In3I2Br (P-6m2)

This crystal was modelled from Tl3Cl2Br (P-6m2; itself a randomly generated crystal) by replacing Cl by I, then replacing Tl by In.

Method
Structure relaxed by PBE in the program Quantum ESPRESSO. Also run on that structure: PBEsol (VASP). Relaxed separately: the machine-learned potential PET-OMAD-S and MS2 (VASP).

Computing times, on virtual CPUs of a shared server
Method | k-points | One run
PBE (Quantum ESPRESSO) | 6×6×2 | 2.2 min on 2 CPUs
PBEsol (VASP) | 6×6×2 | not given
MS2 (VASP) | 6×6×2 | not given
PET-OMAD-S | n/a | under 1 s on 1 CPU
One run is the wall time to compute the 6-atom cell from scratch, at fixed geometry with those k-points, plus any analysis of its bands, orbitals and charges, which differs between methods.

Spin-orbit coupling is left out of the properties listed below, though the crystal holds I. The formation energy's elemental references include the Br2 molecule and the I2 molecule.

Structure
The crystal is hexagonal (P-6m2). Its primitive cell in extended XYZ format, in Å:
6
Lattice="4.7495 0 0 -2.3748 4.1132 0 0 0 12.7362" pbc="T T T"
I 0 2.742 4.137
I 0 2.742 8.599
Br 0 0 0
In 2.375 1.371 10.794
In 2.375 1.371 6.368
In 2.375 1.371 1.942

Properties
Band gap (eV): PBE gives 1.09, MS2 gives 0.84, PBEsol gives 0.98
Formation energy (eV/atom): PBE gives −0.616, PET-OMAD-S gives −0.549, MS2 gives −0.458
Volume per atom (Å³): PBE gives 41.47, PET-OMAD-S gives 37.37, MS2 gives 39.13
Bulk modulus (GPa): PET-OMAD-S gives 17
Harmonic-mean electron mass (m_e): MS2 gives 0.392, PBEsol gives 0.196
Harmonic-mean hole mass (m_e): MS2 gives 0.22, PBEsol gives 0.24
Shear modulus (GPa): PET-OMAD-S gives 4

In PBE the gap is direct; the valence edge is mainly In s and I p; the conduction edge is mainly In p. Local-orbital LDA in the program CP2K disagrees on the band gap, giving 0.31 eV.

Stability
At 0 K, PBE finds no imaginary vibration at the zone centre, though PET-OMAD-S finds a vibration that is very soft or unstable.